Relaxed crystal structures

Ca2FeOsO6 (P21/c), relaxed in r2SCAN:
{"group": "P2_1/n", "cell": {"a": 5.364, "b": 5.522, "c": 7.655, "beta": 90.02}, "sites": [["Ca", "4e", 0.9872, 0.0536, 0.2506], ["Fe", "2b", 0.5, 0, 0], ["Os", "2c", 0, 0.5, 0], ["O", "4e", 0.0897, 0.4744, 0.2466], ["O", "4e", 0.7061, 0.2992, 0.0459], ["O", "4e", 0.1966, 0.2083, 0.9528]]}

Mn2FeSbO6 (R3), relaxed in r2SCAN:
{"group": "R3", "cell": {"a": 5.228, "c": 14.217}, "sites": [["Mn", "3a", 0, 0, 0.36], ["Mn", "3a", 0, 0, 0.6372], ["Fe", "3a", 0, 0, 0.1469], ["Sb", "3a", 0, 0, 0.847], ["O", "9b", 0.3182, 0.0241, 0.247], ["O", "9b", 0.6949, 0.9866, 0.7553]]}

NiMn2FeO6 (R3), relaxed in r2SCAN:
{"group": "R3", "cell": {"a": 4.942, "c": 13.602}, "sites": [["Mn", "3a", 0, 0, 0.348], ["Mn", "3a", 0, 0, 0.657], ["Fe", "3a", 0, 0, 0.1451], ["Ni", "3a", 0, 0, 0.859], ["O", "9b", 0.2947, 0.9882, 0.258], ["O", "9b", 0.698, 0.0174, 0.7501]]}

NiMn2FeO6 (R3), relaxed in r2SCAN:
{"group": "R3", "cell": {"a": 5.005, "c": 13.592}, "sites": [["Mn", "3a", 0, 0, 0.348], ["Mn", "3a", 0, 0, 0.6563], ["Fe", "3a", 0, 0, 0.1473], ["Ni", "3a", 0, 0, 0.8568], ["O", "9b", 0.2956, 0.9978, 0.2581], ["O", "9b", 0.6909, 0.0147, 0.7532]]}

Mn2FeCrO6 (R3), relaxed in r2SCAN:
{"group": "R3", "cell": {"a": 5.005, "c": 13.465}, "sites": [["Cr", "3a", 0, 0, 0.348], ["Mn", "3a", 0, 0, 0.6395], ["Fe", "3a", 0, 0, 0.1406], ["Mn", "3a", 0, 0, 0.8471], ["O", "9b", 0.3234, 0.0359, 0.251], ["O", "9b", 0.707, 0.0182, 0.7549]]}

NiMn2FeO6 (P1), relaxed in r2SCAN:
{"group": "P1", "cell": {"a": 5.34, "b": 5.41, "c": 5.32, "alpha": 54.39, "beta": 55.28, "gamma": 55.53}, "sites": [["Mn", "1a", 0.348, 0.348, 0.348], ["Mn", "1a", 0.659, 0.6562, 0.6546], ["Fe", "1a", 0.1464, 0.1451, 0.1421], ["Ni", "1a", 0.8629, 0.8582, 0.8563], ["O", "1a", 0.5564, 0.9536, 0.2677], ["O", "1a", 0.9672, 0.2593, 0.542], ["O", "1a", 0.2732, 0.5572, 0.9442], ["O", "1a", 0.4469, 0.085, 0.7338], ["O", "1a", 0.0707, 0.73, 0.4419], ["O", "1a", 0.7342, 0.4511, 0.0645]]}

NiMn2FeO6 (R3), relaxed in r2SCAN:
{"group": "R3", "cell": {"a": 4.937, "c": 27.331}, "sites": [["Fe", "3a", 0, 0, 0.0725], ["Mn", "3a", 0, 0, 0.1741], ["Fe", "3a", 0, 0, 0.327], ["Ni", "3a", 0, 0, 0.4296], ["Mn", "3a", 0, 0, 0.5744], ["Mn", "3a", 0, 0, 0.6758], ["Mn", "3a", 0, 0, 0.8305], ["Ni", "3a", 0, 0, 0.9305], ["O", "9b", 0.7021, 0.0158, 0.1304], ["O", "9b", 0.3091, 0.9829, 0.3779], ["O", "9b", 0.7026, 0.002, 0.6307], ["O", "9b", 0.29, 0.9741, 0.8745]]}
